Relaxed surfaces of ZnGa2Se4 (I-4)

Miller indices refer to the conventional cell with roughly a = 5.5 Å, c = 10.9 Å. A slab's termination, or an adsorbate's site, needn't be the most stable one. Unless it was free, the lattice is the bulk crystal's, which may come from another functional.

A (102) slab (18 Ga, 36 Se and 9 Zn atoms), relaxed in r2SCAN+rVV10 with the first 21 atoms held:
63
Lattice="5.5259 0 0 0 15.5039 0 0 0 29.6701" pbc="T T F"
Se 1.292 11.446 12.783
Se 1.471 3.617 12.86
Ga 2.763 5.656 12.885
Ga 2.763 9.532 12.885
Zn 2.763 13.408 12.885
Se 1.436 15.473 12.886
Se 1.327 7.594 13.011
Se 4.055 1.725 14.721
Zn 0 3.687 14.823
Se 4.199 5.751 14.824
Se 4.233 9.399 14.797
Ga 0 11.439 14.823
Ga 0 15.315 14.823
Se 4.09 13.376 14.949
Se 1.292 7.507 16.659
Se 1.471 15.182 16.735
Ga 2.763 1.717 16.761
Ga 2.763 5.593 16.761
Zn 2.763 9.469 16.761
Se 1.436 11.534 16.762
Se 1.327 3.655 16.887
Se 4.384 5.755 6.413
Se 3.995 1.912 6.816
Se 3.966 13.484 6.857
Se 4.068 9.566 6.987
Ga 5.129 3.762 7.452
Ga 5.254 7.572 7.494
Zn 5.198 11.689 7.608
Se 1.257 15.399 8.838
Zn 2.822 1.785 8.894
Ga 2.829 13.564 8.889
Se 1.399 3.921 9.006
Se 1.522 7.48 9.013
Ga 2.697 9.608 9.025
Se 1.37 11.559 9.255
Se 4.061 5.646 10.839
Se 4.193 9.655 10.93
Se 4.204 13.375 10.902
Ga 0.022 15.381 10.908
Se 4.074 1.802 11.048
Ga 0.003 3.709 10.956
Zn 5.522 7.595 10.986
Se 4.016 13.285 18.625
Se 4.181 1.774 18.715
Se 4.234 5.493 18.69
Ga 5.52 7.544 18.664
Ga 0.012 11.425 18.717
Zn 0.013 15.201 18.733
Se 4.088 9.454 18.838
Se 1.381 3.565 20.436
Zn 2.717 5.579 20.626
Se 1.467 7.663 20.618
Se 1.455 11.237 20.62
Ga 2.779 1.506 20.674
Ga 2.824 13.29 20.786
Se 1.269 15.181 20.837
Ga 5.172 3.531 21.986
Ga 5.256 7.611 22.217
Zn 5.159 11.325 22.226
Se 4.09 1.631 22.667
Se 4.112 5.547 22.712
Se 3.989 13.264 22.785
Se 4.346 9.349 23.298
